Relaxed structures: Si0.125Ge0.875/In0.0625Al0.75Ga0.1875As0.8125P0.1875 on GaAs(110)

Each layer is strained to the substrate's lattice, and an alloy is one quasirandom cell.

Bulk In0.0625Al0.75Ga0.1875As0.8125P0.1875, strained in its (110) plane (12 Al, 13 As, 3 Ga, 1 In and 3 P atoms), relaxed in r2SCAN+rVV10:
32
Lattice="7.9917 0 0 0 11.302 0 0 0 7.9919" pbc="T T T"
As 1.998 4.324 0.906
As 5.996 4.234 1
Al 4.021 5.687 0.986
Al 7.968 5.686 0.986
As 1.999 9.887 0.998
As 5.993 9.863 0.987
Al 4.011 11.299 0.979
Al 7.978 11.294 0.98
As 4.099 1.338 3.014
As 7.891 1.34 3.013
In 1.999 2.847 3.044
Al 5.993 2.859 3.046
As 7.983 7.049 3.023
As 4.003 7.051 3.024
Al 1.995 8.459 3.003
Al 5.994 8.497 3.048
P 5.993 4.244 4.997
Al 4.007 5.604 5.013
Al 7.981 5.603 5.013
As 1.999 9.889 4.991
P 5.992 9.87 5.005
Al 4.049 11.25 5.012
Ga 7.94 11.248 5.014
P 1.998 4.323 5.091
Ga 1.997 2.854 6.943
Al 5.992 2.864 6.946
Al 5.995 8.507 6.942
As 4.003 1.426 6.971
As 7.982 1.427 6.975
As 4.02 7.075 6.97
As 7.968 7.073 6.97
Ga 1.996 8.465 6.98

A superlattice of the two layers (24 Al, 26 As, 6 Ga, 56 Ge, 2 In, 6 P and 8 Si atoms), relaxed in r2SCAN:
128
Lattice="7.9917 0 0 0 11.302 0 0 0 31.8471" pbc="T T T"
Ge 6 4.259 0.937
Ge 6.039 9.973 0.936
Ge 3.995 0.039 1.007
Si 0.002 0.079 1.03
Ge 1.993 4.261 0.969
Ge 3.999 5.67 1.033
Ge 7.99 5.679 1.023
Ge 1.956 9.964 0.955
Si 0.013 1.487 2.938
Ge 3.984 1.512 2.958
Ge 1.964 2.911 3.003
Ge 6.028 2.876 2.958
Ge 0.01 7.167 2.962
Ge 3.986 7.173 2.959
Ge 1.994 8.605 2.993
Ge 5.998 8.576 2.952
Ge 0.028 0.08 4.906
Ge 3.968 0.058 4.93
Si 1.99 4.316 4.95
Ge 6.003 4.309 4.94
Ge 0.027 5.711 4.932
Ge 3.97 5.705 4.929
Ge 5.999 9.981 4.941
Si 1.993 9.983 4.952
Ge 0.009 1.476 6.935
Ge 3.986 1.5 6.909
Ge 1.991 2.926 6.907
Ge 5.999 2.895 6.931
Ge 0.008 7.152 6.909
Ge 3.988 7.158 6.913
Ge 1.989 8.594 6.913
Ge 6.003 8.566 6.93
Si 0.006 0.112 8.924
Ge 3.991 0.089 8.904
Ge 1.994 4.324 8.913
Ge 5.999 4.32 8.923
Ge 0.005 5.744 8.904
Ge 3.992 5.738 8.906
Ge 1.966 10.006 8.925
Ge 6.026 10.006 8.922
Si 0.01 1.481 10.854
Ge 3.986 1.504 10.893
Ge 1.965 2.902 10.909
Ge 6.026 2.873 10.908
Ge 0.008 7.153 10.898
Ge 3.989 7.16 10.889
Ge 1.994 8.59 10.933
Ge 5.999 8.565 10.91
Ge 0.032 0.105 12.828
Ge 3.965 0.083 12.878
Si 1.991 4.324 12.855
Ge 6.002 4.325 12.889
Ge 0.03 5.722 12.876
Ge 3.967 5.712 12.858
Si 1.994 10.002 12.884
Ge 5.999 10.014 12.882
Ge 5.994 2.834 14.833
Ge 1.997 2.875 14.77
Ge 1.996 8.529 14.792
Ge 5.997 8.497 14.796
Ge 0.015 1.439 14.887
Ge 3.98 1.442 14.911
Ge 0.005 7.105 14.887
Ge 3.992 7.103 14.873
As 1.999 4.275 16.785
As 5.995 4.182 16.907
Al 4.021 5.65 16.853
Al 7.968 5.646 16.858
As 1.999 9.823 16.899
As 5.992 9.796 16.892
Al 4.008 11.245 16.865
Al 7.98 11.239 16.85
As 4.104 1.251 18.919
As 7.886 1.252 18.905
In 1.999 2.755 18.909
Al 5.994 2.772 18.937
As 4.004 6.959 18.927
As 7.981 6.957 18.927
Al 1.995 8.358 18.885
Al 5.994 8.4 18.939
P 5.994 4.162 20.88
Al 4.006 5.517 20.908
Al 7.981 5.516 20.908
As 1.999 9.807 20.861
P 5.992 9.786 20.885
Al 4.05 11.165 20.907
Ga 7.938 11.166 20.905
P 1.998 4.235 20.96
Ga 1.996 2.771 22.815
Al 5.991 2.779 22.822
Al 5.995 8.424 22.819
As 4.003 1.344 22.857
As 7.981 1.344 22.865
As 4.019 6.994 22.857
As 7.968 6.992 22.856
Ga 1.996 8.384 22.853
As 1.997 4.241 24.77
As 5.993 9.785 24.848
As 5.995 4.156 24.856
Al 4.019 5.603 24.86
Al 7.969 5.603 24.857
As 1.998 9.809 24.858
Al 4.009 11.218 24.851
Al 7.977 11.215 24.862
As 4.1 1.26 26.883
As 7.89 1.261 26.899
In 1.999 2.769 26.911
Al 5.993 2.779 26.893
As 4 6.968 26.897
As 7.984 6.968 26.89
Al 1.995 8.377 26.855
Al 5.993 8.408 26.894
P 5.993 4.167 28.823
As 2 9.797 28.835
P 5.989 9.771 28.84
Al 4.004 5.522 28.888
Al 7.982 5.515 28.874
Al 4.049 11.149 28.864
Ga 7.938 11.144 28.89
P 1.997 4.241 28.961
As 4.002 1.375 30.786
As 7.985 1.356 30.843
Al 5.994 2.819 30.786
As 4.007 7.029 30.835
As 7.978 7.016 30.815
Al 6.002 8.476 30.822
Ga 1.997 2.816 30.856
Ga 1.988 8.449 30.882
